Relaxed crystal structures

WFe2Zn (Fm-3m), no spin, relaxed in r2SCAN:
{"group": "Fm-3m", "cell": {"a": 5.779}, "sites": [["Zn", "4a", 0, 0, 0], ["W", "4b", 0.5, 0.5, 0.5], ["Fe", "8c", 0.25, 0.25, 0.25]]}

Pb3WN4 (I-43m), relaxed in r2SCAN:
{"group": "I-43m", "cell": {"a": 6.54}, "sites": [["W", "2a", 0, 0, 0], ["Pb", "6b", 0, 0.5, 0.5], ["N", "8c", 0.1655, 0.1655, 0.1655]]}

KZnN (P63/mmc), relaxed in r2SCAN:
{"group": "P6_3/mmc", "cell": {"a": 3.45, "c": 9.549}, "sites": [["K", "2a", 0, 0, 0], ["Zn", "2d", "1/3", "2/3", 0.75], ["N", "2c", "1/3", "2/3", 0.25]]}

K3WN3 (C2/m), relaxed in r2SCAN:
{"group": "C2/m", "cell": {"a": 7.3, "b": 11.595, "c": 6.838, "beta": 100.68}, "sites": [["W", "4i", 0.1634, 0, 0.1482], ["K", "4g", 0, 0.2695, 0], ["K", "4h", 0, 0.2009, 0.5], ["K", "4i", 0.6284, 0, 0.3581], ["N", "4i", 0.1034, 0, 0.8563], ["N", "8j", 0.2812, 0.1287, 0.2621]]}

K3WN3 (Cmcm), relaxed in r2SCAN:
{"group": "Cmcm", "cell": {"a": 12.137, "b": 7.096, "c": 6.458}, "sites": [["K", "4c", 0, 0.3618, 0.25], ["K", "8e", 0.2363, 0, 0], ["W", "4c", 0, 0.8493, 0.25], ["N", "4a", 0, 0, 0], ["N", "8g", 0.1229, 0.7021, 0.25]]}

BaZn2N2 (I41/amd), relaxed in r2SCAN:
{"group": "I4_1/amd", "origin": 2, "cell": {"a": 6.003, "c": 10.156}, "sites": [["Ba", "4a", 0, 0.75, 0.125], ["Zn", "8d", 0, 0, 0.5], ["N", "8e", 0, 0.25, 0.6028]]}

BaZn2N2 (I41/amd), relaxed in r2SCANh:
{"group": "I4_1/amd", "origin": 2, "cell": {"a": 6.002, "c": 10.157}, "sites": [["Ba", "4a", 0, 0.75, 0.125], ["Zn", "8d", 0, 0, 0.5], ["N", "8e", 0, 0.25, 0.6026]]}
